Relaxed structures from a DFT study of interstitial H near the interface of GeO2 on Ge(001)

They can include metastable forms and reference structures, such as a clean host or a free molecule. Learned potentials proposed many of the starting structures, and made any amorphous part.

A periodic cell (Ge124H7O63, charge +1), relaxed in HSE06:
194
Lattice="11.3532 0 0 0 11.3532 0 0.4811 -0.3806 28.5721" pbc="T T T"
O 5.01 4.839 0.134
H 4.336 9.283 0.062
O 5.807 0.54 0.582
O 3.173 2.811 0.843
O 8.588 8.23 0.809
H 11.166 5.426 1.029
Ge 7.212 1.346 1.312
Ge 2.029 7.418 1.277
Ge 9.772 9.468 1.316
Ge 1.975 1.641 1.437
Ge 4.283 4.017 1.514
Ge 10.192 4.356 1.52
Ge 3.859 9.152 1.491
Ge 7.461 7.102 1.644
Ge 8.607 11.177 2.649
Ge 0.188 2.743 2.743
Ge 2.941 5.622 2.737
Ge 0.198 8.382 2.654
Ge 3.05 11.165 2.702
Ge 5.92 2.773 2.824
Ge 5.74 8.338 2.847
Ge 8.747 5.586 3.017
Ge 4.492 1.241 4.146
Ge 10.086 1.25 4.067
Ge 1.524 9.864 4.142
Ge 1.551 4.189 4.186
Ge 7.19 9.843 4.161
Ge 7.265 4.156 4.305
Ge 4.402 6.886 4.258
Ge 10.22 7.034 4.262
Ge 3.026 2.715 5.513
Ge 8.738 2.684 5.568
Ge 2.96 8.391 5.552
Ge 8.68 8.446 5.56
Ge 0.111 11.241 5.579
Ge 5.858 11.241 5.643
Ge 5.817 5.533 5.701
Ge 0.204 5.573 5.681
Ge 1.564 1.337 6.943
Ge 7.332 1.287 7.008
Ge 10.106 4.129 7.026
Ge 7.275 7.014 7
Ge 4.411 9.779 6.979
Ge 10.072 9.832 7.035
Ge 4.389 4.09 7.05
Ge 1.613 6.991 7.069
Ge 2.93 11.19 8.327
Ge 0.174 2.715 8.437
Ge 5.922 2.732 8.387
Ge 8.67 5.576 8.404
Ge 0.144 8.398 8.44
Ge 5.847 8.404 8.434
Ge 8.687 -0.114 8.486
Ge 3.023 5.56 8.483
Ge 4.621 1.052 9.593
Ge 7.272 4.176 9.848
Ge 1.578 9.815 9.841
Ge 10.117 1.317 9.881
Ge 1.512 4.199 9.874
Ge 4.449 6.991 9.879
Ge 10.057 6.99 9.856
Ge 7.26 9.804 9.888
H 3.775 2.153 10.501
Ge 8.708 2.791 11.25
Ge 11.53 -0.135 11.267
Ge 5.848 5.561 11.29
Ge 11.454 5.601 11.297
Ge 3.014 8.429 11.261
Ge 8.665 8.389 11.307
Ge 5.82 11.185 11.319
Ge 2.778 2.95 11.564
Ge 7.196 1.415 12.577
Ge 1.574 7.021 12.648
Ge 7.23 6.975 12.734
Ge 10.118 9.815 12.696
Ge 1.565 1.209 12.779
Ge 4.447 4.233 12.817
Ge 10.088 4.168 12.756
Ge 4.36 9.824 12.78
Ge 8.61 -0.025 13.892
Ge 11.537 2.698 14.119
Ge 2.943 5.652 14.137
Ge 11.575 8.398 14.137
Ge 5.844 2.721 14.165
Ge 8.668 5.61 14.172
Ge 5.774 8.371 14.157
Ge 2.993 -0.123 14.304
Ge 7.305 9.868 15.317
Ge 10.029 1.254 15.393
Ge 1.615 4.126 15.513
Ge 7.247 4.179 15.575
Ge 10.175 6.973 15.567
Ge 4.513 1.271 15.671
Ge 4.267 7.056 15.655
Ge 1.542 9.778 15.744
Ge 9.162 8.954 16.571
Ge 10.877 10.777 16.734
Ge 8.92 2.892 16.803
Ge 6.022 -0.222 16.911
Ge 3.325 3.041 16.929
Ge 11.335 5.273 16.905
Ge 5.631 5.471 16.892
O 10.075 4.109 17.297
Ge 2.942 8.426 17.311
O 4.487 4.256 17.499
H 6.918 0.639 17.799
H 0.575 5.639 18.244
O 6.383 6.435 18.176
O 8.415 8.826 18.176
O 8.436 2.171 18.342
O 10.806 0.153 18.355
O 2.53 2.468 18.393
Ge 4.7 9.741 18.413
O 2.082 7.435 18.57
O 3.981 -0.255 19.276
O 10.677 7.5 19.331
O 6.757 3.928 19.582
O 5.519 8.737 19.619
Ge 6.361 7.217 19.744
Ge 9.199 8.397 19.671
O 1.099 9.725 19.66
Ge 8.248 3.03 19.843
Ge 0.953 7.995 19.801
Ge 11.084 10.786 19.913
Ge 2.618 2.962 20.065
O 9.655 3.986 20.176
O 3.867 4.152 20.271
O 7.96 7.462 20.436
O 1.13 3.757 20.453
O 9.722 9.844 20.504
Ge 5.511 4.416 20.726
Ge 3.988 0.242 20.937
O 5.628 6.143 20.919
O 11.535 0.7 20.975
O 2.881 1.571 21.071
O 8.036 1.93 21.173
Ge 10.976 3.886 21.308
O 5.605 0.729 21.355
O 1.231 7.584 21.468
O 3.531 10.235 21.909
Ge 6.577 1.938 22.135
O 10.916 5.412 22.095
O 5.888 3.545 22.188
O 10.717 2.726 22.572
O 5.69 8.406 22.59
Ge 11.276 1.083 22.656
Ge 0.43 6.73 22.78
Ge 4.442 9.499 23.193
O 10.116 -0.032 23.261
O 3.425 2.872 23.641
O 10.449 7.541 23.613
O 1.326 0.999 23.686
O 7.708 6.417 23.704
O 6.978 1.552 23.765
Ge 6.122 7.17 23.774
O 1.719 6.274 23.866
H 3.944 3.574 24.044
O 4.678 6.146 23.969
O 3.252 8.628 24.12
O 5.058 10.822 24.148
Ge 3.194 6.94 24.547
Ge 2.123 2.249 24.605
Ge 9.239 6.714 24.601
O 7.942 10.388 24.617
Ge 6.577 0.118 24.658
Ge 9.546 -0.277 24.897
O 0.999 3.541 24.904
O 10.046 5.246 25.111
O 6.043 8.223 25.177
O 10.457 9.783 25.608
H 9.537 0.991 25.726
O 2.815 1.527 26.034
Ge 11.237 4.308 25.98
O 8.731 7.612 26.024
O 6.423 0.665 26.308
O 3.076 6.696 26.275
Ge 7.099 8.004 26.528
O 1.692 10.218 26.468
O 10.381 3.01 26.795
Ge 11.539 9.461 26.903
O 0.48 7.752 26.951
Ge 2.666 0.157 27.078
O 0.839 5.117 27.211
O 6.404 6.602 27.288
Ge 1.737 6.62 27.418
O 6.894 9.439 27.5
O 4.198 10.771 27.479
Ge 5.936 10.922 27.558
O 8.111 4.324 27.674
Ge 9.36 3.212 28.209
Ge 6.952 5.403 28.431
O 10.847 9.919 28.447
O 1.794 0.648 28.509
O 8.63 1.643 28.549

A periodic cell (Ge124H7O63, net moment 1 μB), relaxed in HSE06:
194
Lattice="11.3532 0 0 0 11.3532 0 0.4811 -0.3806 28.5721" pbc="T T T"
O 5.021 4.821 0.12
H 4.336 9.276 0.064
O 5.81 0.532 0.585
O 3.196 2.781 0.814
O 8.592 8.219 0.795
H 11.165 5.418 1.021
Ge 7.218 1.339 1.319
Ge 2.034 7.413 1.285
Ge 9.774 9.456 1.314
Ge 1.99 1.63 1.435
Ge 4.29 3.997 1.5
Ge 10.199 4.347 1.529
Ge 3.866 9.146 1.497
Ge 7.468 7.097 1.647
Ge 8.616 11.166 2.649
Ge 0.204 2.732 2.74
Ge 2.946 5.597 2.724
Ge 0.198 8.374 2.657
Ge 3.055 11.157 2.71
Ge 5.923 2.765 2.828
Ge 5.746 8.326 2.852
Ge 8.75 5.579 3.022
Ge 10.107 1.236 4.059
Ge 1.53 9.849 4.145
Ge 4.498 1.233 4.154
Ge 1.558 4.18 4.192
Ge 4.409 6.852 4.245
Ge 7.195 9.836 4.165
Ge 7.274 4.143 4.311
Ge 10.223 7.026 4.268
Ge 3.031 2.706 5.524
Ge 2.972 8.361 5.532
Ge 8.758 2.667 5.556
Ge 8.683 8.438 5.567
Ge 0.123 11.232 5.585
Ge 5.821 5.515 5.708
Ge 0.208 5.565 5.688
Ge 5.865 11.232 5.652
Ge 1.577 1.321 6.959
Ge 7.346 1.289 7.001
Ge 10.111 4.116 7.029
Ge 7.275 7.003 7.005
Ge 4.409 9.75 6.957
Ge 10.076 9.828 7.041
Ge 4.396 4.075 7.066
Ge 1.62 6.986 7.07
Ge 2.967 11.162 8.306
Ge 0.188 2.715 8.448
Ge 5.928 2.695 8.383
Ge 8.67 5.562 8.408
Ge 0.15 8.394 8.444
Ge 5.847 8.401 8.432
Ge 3.016 5.548 8.491
Ge 8.686 11.237 8.487
Ge 4.649 1.01 9.562
Ge 7.255 4.164 9.843
Ge 1.586 9.827 9.832
Ge 10.12 1.313 9.882
Ge 1.508 4.201 9.901
Ge 4.449 6.986 9.879
Ge 10.056 6.983 9.858
Ge 7.264 9.797 9.887
H 3.738 2.062 10.531
Ge 8.701 2.789 11.246
Ge 0.194 -0.121 11.275
Ge 5.835 5.55 11.299
Ge 11.449 5.599 11.291
Ge 3.01 8.43 11.257
Ge 8.669 8.383 11.295
Ge 5.825 11.174 11.282
Ge 2.782 2.965 11.551
Ge 7.177 1.411 12.561
Ge 1.568 7.021 12.643
Ge 7.222 6.979 12.724
Ge 10.116 9.821 12.684
Ge 1.552 1.262 12.784
Ge 4.407 4.246 12.826
Ge 10.081 4.169 12.752
Ge 4.36 9.838 12.764
Ge 8.599 -0.02 13.879
Ge 5.827 2.734 14.146
Ge 11.509 2.697 14.132
Ge 5.762 8.377 14.147
Ge 11.568 8.403 14.128
Ge 8.656 5.613 14.161
Ge 2.934 5.67 14.15
Ge 2.98 -0.102 14.28
Ge 7.297 9.871 15.304
Ge 9.995 1.265 15.398
Ge 1.599 4.133 15.511
Ge 7.228 4.188 15.566
Ge 10.165 6.974 15.556
Ge 4.504 1.281 15.657
Ge 4.249 7.082 15.66
Ge 1.534 9.795 15.726
Ge 9.155 8.957 16.56
Ge 10.864 10.786 16.719
Ge 8.892 2.899 16.808
Ge 6.016 -0.211 16.896
Ge 3.317 3.051 16.92
Ge 11.316 5.274 16.903
Ge 5.613 5.487 16.882
O 10.056 4.11 17.306
Ge 2.931 8.453 17.306
O 4.475 4.269 17.502
H 6.912 0.641 17.793
H 0.544 5.653 18.245
O 6.383 6.424 18.183
O 8.41 8.828 18.171
O 10.807 0.157 18.349
O 8.427 2.177 18.359
O 2.535 2.473 18.396
Ge 4.694 9.758 18.404
O 2.077 7.455 18.573
O 3.991 -0.236 19.286
O 10.672 7.513 19.35
O 6.746 3.931 19.597
O 5.511 8.746 19.613
Ge 6.355 7.228 19.735
Ge 9.191 8.411 19.668
O 1.097 9.74 19.689
Ge 0.952 8.008 19.804
Ge 8.241 3.039 19.853
Ge 11.075 10.798 19.907
Ge 2.616 2.97 20.063
O 9.644 4 20.193
O 3.857 4.166 20.289
O 7.952 7.479 20.437
O 1.125 3.76 20.456
O 9.709 9.862 20.499
Ge 5.503 4.433 20.734
Ge 3.987 0.255 20.943
O 5.626 6.16 20.923
O 11.52 0.718 20.97
O 2.879 1.583 21.078
O 8.031 1.949 21.194
Ge 10.973 3.892 21.311
O 5.6 0.744 21.381
O 1.238 7.586 21.47
O 3.532 10.249 21.919
O 10.92 5.416 22.106
Ge 6.571 1.96 22.15
O 5.882 3.567 22.201
O 10.719 2.735 22.58
O 5.697 8.419 22.595
Ge 11.277 1.091 22.653
Ge 0.438 6.734 22.781
Ge 4.446 9.509 23.198
O 10.122 -0.026 23.263
O 3.43 2.874 23.648
O 10.459 7.545 23.619
O 1.33 1.003 23.681
O 7.716 6.423 23.702
O 6.968 1.573 23.783
Ge 6.13 7.177 23.773
O 1.73 6.276 23.865
H 3.943 3.581 24.05
O 4.686 6.153 23.965
O 3.259 8.632 24.124
O 5.06 10.827 24.161
Ge 3.202 6.944 24.55
Ge 2.126 2.249 24.607
Ge 9.248 6.715 24.602
O 7.944 10.401 24.608
Ge 6.578 0.129 24.665
Ge 9.55 -0.272 24.898
O 1.001 3.54 24.907
O 10.05 5.244 25.111
O 6.053 8.223 25.18
O 10.456 9.784 25.606
H 9.542 0.994 25.729
O 2.818 1.524 26.033
Ge 11.24 4.307 25.985
O 8.739 7.613 26.023
O 6.432 0.664 26.319
O 3.086 6.691 26.275
Ge 7.105 7.997 26.534
O 1.691 10.221 26.452
O 10.387 3.007 26.798
O 0.495 7.748 26.923
Ge 11.544 9.456 26.897
Ge 2.672 0.15 27.076
O 0.848 5.118 27.207
O 6.414 6.59 27.283
Ge 1.748 6.622 27.424
O 6.906 9.436 27.499
O 4.205 10.758 27.458
Ge 5.942 10.915 27.564
O 8.124 4.323 27.671
Ge 9.367 3.207 28.218
Ge 6.96 5.393 28.436
O 10.855 9.905 28.441
O 1.801 0.631 28.508
O 8.629 1.639 28.546

A periodic cell (Ge124H7O63, net moment 1 μB), relaxed in HSE06:
194
Lattice="11.3532 0 0 0 11.3532 0 0.4811 -0.3806 28.5721" pbc="T T T"
O 5.017 4.826 0.142
H 4.334 9.294 0.074
O 5.806 0.545 0.575
O 8.587 8.226 0.819
O 3.167 2.814 0.856
H 11.168 5.416 1.032
Ge 7.211 1.346 1.319
Ge 2.033 7.419 1.291
Ge 9.771 9.465 1.332
Ge 1.976 1.638 1.457
Ge 4.286 4.015 1.531
Ge 10.196 4.35 1.537
Ge 3.862 9.156 1.505
Ge 7.461 7.102 1.664
Ge 0.2 8.379 2.666
Ge 3.052 11.164 2.724
Ge 8.604 11.178 2.66
Ge 0.185 2.735 2.767
Ge 5.919 2.765 2.839
Ge 2.946 5.622 2.754
Ge 5.74 8.338 2.866
Ge 8.748 5.58 3.032
Ge 10.073 1.247 4.093
Ge 4.496 1.236 4.17
Ge 1.56 4.182 4.201
Ge 7.191 9.846 4.176
Ge 1.525 9.858 4.159
Ge 7.269 4.146 4.32
Ge 4.401 6.888 4.282
Ge 10.224 7.029 4.274
Ge 3.032 2.71 5.538
Ge 8.719 2.671 5.608
Ge 2.968 8.403 5.584
Ge 8.684 8.447 5.567
Ge 0.11 11.236 5.591
Ge 5.819 5.521 5.713
Ge 0.21 5.566 5.691
Ge 5.861 11.236 5.67
Ge 1.569 1.318 6.955
Ge 10.11 4.125 7.036
Ge 7.276 7.014 6.997
Ge 4.402 9.803 7.021
Ge 7.293 1.295 7.065
Ge 4.408 4.078 7.079
Ge 1.615 6.988 7.079
Ge 10.068 9.832 7.051
Ge 2.972 -0.102 8.382
Ge 0.198 2.719 8.437
Ge 8.67 5.576 8.398
Ge 0.149 8.396 8.449
Ge 5.843 8.39 8.437
Ge 8.683 -0.114 8.505
Ge 5.862 2.688 8.484
Ge 3.019 5.544 8.487
Ge 4.4 1.25 9.845
Ge 7.3 4.16 9.84
Ge 1.602 9.815 9.822
Ge 10.168 1.289 9.878
Ge 1.601 4.114 9.901
Ge 4.465 6.956 9.887
Ge 10.085 6.956 9.853
Ge 7.26 9.781 9.889
Ge 8.79 2.787 11.234
Ge 3.021 8.413 11.248
Ge 3.049 2.698 11.318
Ge 5.859 5.514 11.309
Ge 11.507 5.552 11.272
Ge 8.681 8.365 11.298
Ge 5.762 11.138 11.27
Ge 0.221 11.201 11.276
H 5.954 2.623 11.453
Ge 6.919 1.659 12.337
Ge 1.572 7.014 12.625
Ge 1.628 1.254 12.716
Ge 7.227 6.966 12.72
Ge 10.112 9.823 12.674
Ge 4.408 4.162 12.777
Ge 10.126 4.167 12.752
Ge 4.363 9.799 12.778
Ge 8.566 0.027 13.786
Ge 11.578 2.692 14.086
Ge 2.937 5.63 14.094
Ge 8.666 5.597 14.149
Ge 11.569 8.394 14.118
Ge 5.807 2.751 14.244
Ge 5.77 8.352 14.153
Ge 2.99 -0.115 14.269
Ge 10.016 1.275 15.32
Ge 7.282 9.908 15.255
Ge 1.609 4.139 15.498
Ge 10.157 6.976 15.538
Ge 7.254 4.192 15.595
Ge 4.246 7.036 15.63
Ge 4.486 1.258 15.693
Ge 1.538 9.789 15.703
Ge 9.143 8.98 16.516
Ge 10.864 10.798 16.677
Ge 8.942 2.896 16.788
Ge 3.305 3.05 16.934
Ge 11.328 5.286 16.889
Ge 5.616 5.473 16.893
Ge 6.019 11.124 16.905
O 10.092 4.106 17.317
Ge 2.926 8.426 17.282
O 4.487 4.247 17.51
H 6.916 0.62 17.803
O 8.392 8.849 18.128
H 0.57 5.674 18.223
O 6.359 6.433 18.19
O 10.822 0.17 18.308
O 8.456 2.164 18.329
O 2.5 2.499 18.407
Ge 4.687 9.733 18.394
O 2.069 7.458 18.568
O 10.656 7.538 19.311
O 3.968 11.093 19.265
O 6.764 3.917 19.578
Ge 9.175 8.439 19.626
O 5.48 8.733 19.627
Ge 6.346 7.227 19.745
O 1.089 9.75 19.682
Ge 8.257 3.018 19.827
Ge 0.934 8.019 19.788
Ge 11.071 10.818 19.874
Ge 2.619 2.974 20.078
O 9.657 3.98 20.182
O 3.875 4.157 20.286
O 7.95 7.505 20.416
O 1.145 3.775 20.514
O 9.692 9.893 20.451
Ge 5.525 4.415 20.724
Ge 3.985 0.237 20.922
O 11.507 0.734 20.948
O 5.655 6.138 20.937
O 2.888 1.573 21.071
O 8.04 1.914 21.155
O 5.604 0.718 21.348
Ge 10.967 3.886 21.324
O 1.204 7.583 21.453
O 3.528 10.238 21.907
Ge 6.584 1.925 22.119
O 10.888 5.411 22.116
O 5.901 3.534 22.183
Ge 11.269 1.083 22.64
O 10.695 2.723 22.584
O 5.689 8.406 22.591
Ge 0.416 6.734 22.773
O 10.132 -0.057 23.248
Ge 4.44 9.5 23.188
O 3.421 2.876 23.647
O 10.443 7.547 23.618
O 1.324 1.004 23.666
O 7.704 6.414 23.705
O 6.988 1.539 23.75
Ge 6.117 7.166 23.773
O 1.714 6.279 23.851
O 4.67 6.145 23.963
H 3.932 3.582 24.052
O 3.25 8.629 24.116
O 5.061 10.818 24.146
Ge 3.186 6.941 24.543
Ge 2.113 2.249 24.601
Ge 9.235 6.713 24.603
O 7.948 10.38 24.604
Ge 6.583 0.11 24.651
Ge 9.553 -0.285 24.885
O 0.988 3.54 24.901
O 10.041 5.246 25.115
O 6.039 8.213 25.18
O 10.455 9.781 25.615
H 9.542 0.993 25.699
O 2.798 1.526 26.032
Ge 11.232 4.307 25.986
O 8.725 7.611 26.024
O 6.434 0.66 26.3
O 3.07 6.691 26.268
Ge 7.092 7.996 26.535
O 1.685 10.223 26.473
O 10.377 3.01 26.801
O 0.486 7.75 26.943
Ge 11.537 9.458 26.912
Ge 2.663 0.16 27.085
O 0.841 5.117 27.208
O 6.404 6.594 27.297
Ge 1.741 6.621 27.429
O 6.894 9.439 27.494
O 4.202 10.774 27.456
Ge 5.939 10.923 27.555
O 8.118 4.33 27.685
Ge 9.363 3.213 28.224
O 1.801 0.647 28.52
Ge 6.954 5.4 28.451
O 10.844 9.911 28.453
O 8.625 1.645 28.55

A periodic cell (Ge124H7O63, charge -1), relaxed in HSE06:
194
Lattice="11.3532 0 0 0 11.3532 0 0.4811 -0.3806 28.5721" pbc="T T T"
O 5.004 4.841 0.138
H 4.319 9.296 0.075
O 5.802 0.547 0.577
O 3.159 2.826 0.836
O 8.577 8.234 0.808
H 11.149 5.427 1.028
Ge 7.204 1.351 1.332
Ge 2.025 7.428 1.308
Ge 9.76 9.47 1.333
Ge 1.972 1.652 1.455
Ge 4.273 4.023 1.526
Ge 3.854 9.168 1.511
Ge 10.185 4.361 1.55
Ge 7.453 7.114 1.668
Ge 0.184 8.39 2.674
Ge 3.044 11.181 2.724
Ge 8.599 11.18 2.67
Ge 0.183 2.745 2.767
Ge 5.903 2.776 2.839
Ge 2.937 5.624 2.761
Ge 5.731 8.347 2.87
Ge 8.734 5.593 3.039
Ge 10.075 1.256 4.092
Ge 4.484 1.248 4.178
Ge 1.545 4.193 4.212
Ge 1.511 9.882 4.153
Ge 7.181 9.85 4.188
Ge 7.248 4.16 4.321
Ge 4.39 6.897 4.284
Ge 10.209 7.039 4.284
Ge 3.02 2.722 5.547
Ge 8.711 2.683 5.587
Ge 2.954 8.425 5.563
Ge 8.669 8.45 5.586
Ge 0.105 11.25 5.606
Ge 5.8 5.53 5.724
Ge 0.2 5.586 5.703
Ge 5.857 11.251 5.677
Ge 1.566 1.328 6.981
Ge 10.086 4.133 7.026
Ge 7.261 7.014 7.021
Ge 4.395 9.802 7.01
Ge 7.306 1.312 7.056
Ge 4.386 4.09 7.09
Ge 1.613 7.025 7.07
Ge 10.059 9.84 7.06
Ge 0.143 2.716 8.436
Ge 8.659 5.569 8.423
Ge 2.962 11.221 8.391
Ge 8.674 -0.105 8.505
Ge 5.856 2.691 8.463
Ge 2.991 5.571 8.482
Ge 5.828 8.406 8.451
Ge 11.493 8.407 8.454
Ge 4.429 1.212 9.806
Ge 1.491 4.184 9.848
Ge 10.131 1.294 9.906
Ge 7.251 4.169 9.854
Ge 4.443 6.975 9.894
Ge 10.055 6.986 9.866
Ge 1.56 9.836 9.853
Ge 7.236 9.818 9.902
H 4.269 4.005 9.96
Ge 3.346 3.057 10.959
Ge 8.706 2.786 11.243
Ge 0.257 -0.069 11.329
Ge 5.869 5.57 11.325
Ge 11.453 5.572 11.292
Ge 3.018 8.441 11.255
Ge 8.681 8.418 11.306
Ge 5.771 11.2 11.303
Ge 1.817 1.399 12.583
Ge 7.195 1.392 12.566
Ge 1.59 7.001 12.626
Ge 7.258 6.993 12.726
Ge 10.158 9.842 12.671
Ge 10.103 4.138 12.761
Ge 4.467 4.196 12.809
Ge 4.362 9.825 12.797
Ge 8.634 -0.024 13.882
Ge 0.265 2.64 14.019
Ge 2.953 5.609 14.11
Ge 0.241 8.39 14.111
Ge 2.946 -0.095 14.245
Ge 5.856 2.7 14.166
Ge 8.679 5.598 14.153
Ge 5.786 8.366 14.152
Ge 7.319 9.868 15.305
Ge 10.092 1.261 15.351
Ge 1.609 4.093 15.476
Ge 10.191 6.961 15.536
Ge 4.507 1.232 15.644
Ge 7.272 4.155 15.564
Ge 4.276 7.023 15.627
Ge 1.57 9.767 15.719
Ge 9.18 8.941 16.543
Ge 10.899 10.762 16.698
Ge 8.974 2.887 16.781
Ge 6.033 -0.226 16.9
Ge 3.335 3.023 16.893
Ge 11.356 5.261 16.869
Ge 5.641 5.441 16.868
O 10.094 4.118 17.337
Ge 2.951 8.393 17.284
O 4.495 4.235 17.498
H 6.916 0.621 17.815
H 0.613 5.665 18.192
O 6.398 6.391 18.175
O 8.437 8.792 18.16
O 10.83 0.13 18.337
O 8.484 2.158 18.329
O 2.539 2.461 18.378
Ge 4.711 9.713 18.375
O 2.123 7.423 18.603
O 3.981 11.06 19.268
O 10.698 7.477 19.363
O 6.749 3.88 19.566
O 5.528 8.716 19.605
Ge 6.375 7.201 19.719
Ge 9.214 8.38 19.655
O 1.115 9.712 19.697
Ge 8.258 3.009 19.819
Ge 0.978 7.98 19.806
Ge 11.091 10.77 19.891
Ge 2.624 2.951 20.041
O 9.632 3.996 20.209
O 3.858 4.153 20.286
O 7.97 7.454 20.43
O 1.129 3.729 20.455
O 9.726 9.835 20.488
Ge 5.515 4.402 20.704
Ge 3.991 0.22 20.914
O 5.657 6.124 20.912
O 11.534 0.686 20.963
O 2.902 1.564 21.057
O 8.039 1.906 21.153
Ge 10.976 3.872 21.305
O 5.607 0.694 21.364
O 1.25 7.564 21.482
O 3.525 10.234 21.918
Ge 6.581 1.919 22.112
O 10.936 5.383 22.124
O 5.889 3.523 22.169
Ge 11.281 1.067 22.641
O 10.713 2.707 22.567
O 5.689 8.399 22.594
Ge 0.442 6.716 22.785
Ge 4.442 9.496 23.193
O 10.128 -0.05 23.259
O 3.409 2.881 23.646
O 10.456 7.527 23.615
O 1.328 0.993 23.679
O 6.982 1.543 23.749
O 7.71 6.411 23.711
Ge 6.124 7.165 23.779
O 1.724 6.268 23.886
H 3.921 3.589 24.046
O 4.68 6.142 23.98
O 3.257 8.624 24.128
O 5.064 10.811 24.156
Ge 2.111 2.245 24.607
Ge 9.243 6.709 24.606
Ge 3.198 6.939 24.565
O 7.949 10.386 24.61
Ge 6.583 0.115 24.653
Ge 9.555 -0.281 24.895
O 0.976 3.526 24.912
O 10.039 5.24 25.128
O 6.051 8.218 25.18
O 10.461 9.781 25.612
H 9.543 0.991 25.716
O 2.807 1.526 26.033
Ge 11.232 4.305 26
O 8.735 7.617 26.022
O 6.434 0.663 26.302
O 3.084 6.696 26.291
Ge 7.102 7.999 26.538
O 1.685 10.227 26.473
O 10.374 3.014 26.818
O 0.494 7.75 26.935
Ge 11.539 9.457 26.914
Ge 2.665 0.161 27.089
O 0.852 5.119 27.21
O 6.413 6.593 27.287
Ge 1.747 6.625 27.446
O 4.205 10.771 27.448
O 6.9 9.443 27.494
Ge 5.941 10.925 27.559
O 8.107 4.328 27.692
Ge 9.356 3.217 28.241
O 10.839 9.911 28.45
O 1.799 0.649 28.518
Ge 6.949 5.406 28.457
O 8.619 1.647 28.558
